Relaxed structures: ScOBr on antimonene

In the stack, the two sheets are strained by up to about 3% to share a cell.

The stack (Br24O24Sb24Sc24), relaxed in r2SCAN+rVV10:
96
Lattice="10.7125 0 0 3.3129 15.8971 0 0 0 25.2118" pbc="T T F"
Sb 0.003 0.005 6.999
Sb 3.846 1.326 6.996
Sb 7.694 2.655 6.988
Sb 0.835 3.981 6.993
Sb 4.678 5.303 6.996
Sb 8.525 6.633 6.989
Sb 1.664 7.956 6.995
Sb 5.506 9.277 7
Sb 9.352 10.605 6.996
Sb 2.488 11.928 7.001
Sb 6.331 13.25 7.001
Sb 10.177 14.576 6.994
Sb 8.415 0.439 8.628
Sb 1.554 1.765 8.64
Sb 5.402 3.08 8.632
Sb 9.251 4.414 8.621
Sb 2.386 5.739 8.639
Sb 6.236 7.055 8.636
Sb 10.084 8.386 8.631
Sb 3.214 9.711 8.644
Sb 7.061 11.031 8.643
Sb 10.906 12.36 8.637
Sb 4.039 13.685 8.645
Sb 7.884 15.004 8.639
Br 2.099 0.165 12.406
Br 5.672 0.175 12.406
Br 9.243 0.169 12.416
Br 2.028 4.141 12.407
Br 9.173 4.14 12.423
Br 5.603 4.153 12.413
Br 1.963 8.117 12.402
Br 5.531 8.127 12.411
Br 9.1 8.115 12.413
Br 5.473 12.094 12.404
Br 9.041 12.094 12.404
Br 12.618 12.091 12.404
Sc 0.31 0.169 14.387
Sc 3.882 0.169 14.384
Sc 7.452 0.171 14.386
Sc 3.815 4.144 14.386
Sc 7.388 4.144 14.389
Sc 10.959 4.144 14.388
Sc 3.752 8.119 14.384
Sc 7.321 8.118 14.387
Sc 10.895 8.118 14.384
Sc 3.689 12.093 14.383
Sc 7.258 12.093 14.383
Sc 10.828 12.092 14.382
O 3.849 2.157 15.026
O 7.419 2.157 15.027
O 10.99 2.157 15.027
O 3.784 6.132 15.027
O 7.355 6.132 15.027
O 10.926 6.131 15.026
O 3.719 10.106 15.027
O 7.29 10.106 15.027
O 10.861 10.106 15.025
O 3.656 14.08 15.027
O 7.226 14.08 15.026
O 10.797 14.08 15.026
O 2.098 0.169 15.584
O 5.666 0.17 15.585
O 9.237 0.17 15.586
O 2.031 4.145 15.584
O 5.601 4.143 15.586
O 9.173 4.144 15.589
O 1.966 8.119 15.584
O 5.536 8.119 15.585
O 9.109 8.118 15.585
O 5.473 12.093 15.584
O 9.043 12.093 15.583
O 12.615 12.092 15.583
Sc 2.062 2.156 16.226
Sc 5.635 2.157 16.227
Sc 9.205 2.158 16.227
Sc 1.999 6.132 16.226
Sc 5.568 6.131 16.226
Sc 9.141 6.132 16.227
Sc 5.505 10.106 16.226
Sc 9.075 10.105 16.225
Sc 12.647 10.106 16.226
Sc 5.442 14.08 16.226
Sc 9.012 14.08 16.226
Sc 12.581 14.079 16.226
Br 3.848 2.157 18.2
Br 7.42 2.157 18.201
Br 10.99 2.158 18.201
Br 3.784 6.132 18.201
Br 7.354 6.131 18.2
Br 10.926 6.132 18.201
Br 3.72 10.106 18.201
Br 7.29 10.107 18.201
Br 10.861 10.106 18.2
Br 3.655 14.08 18.2
Br 7.226 14.08 18.201
Br 10.797 14.081 18.201
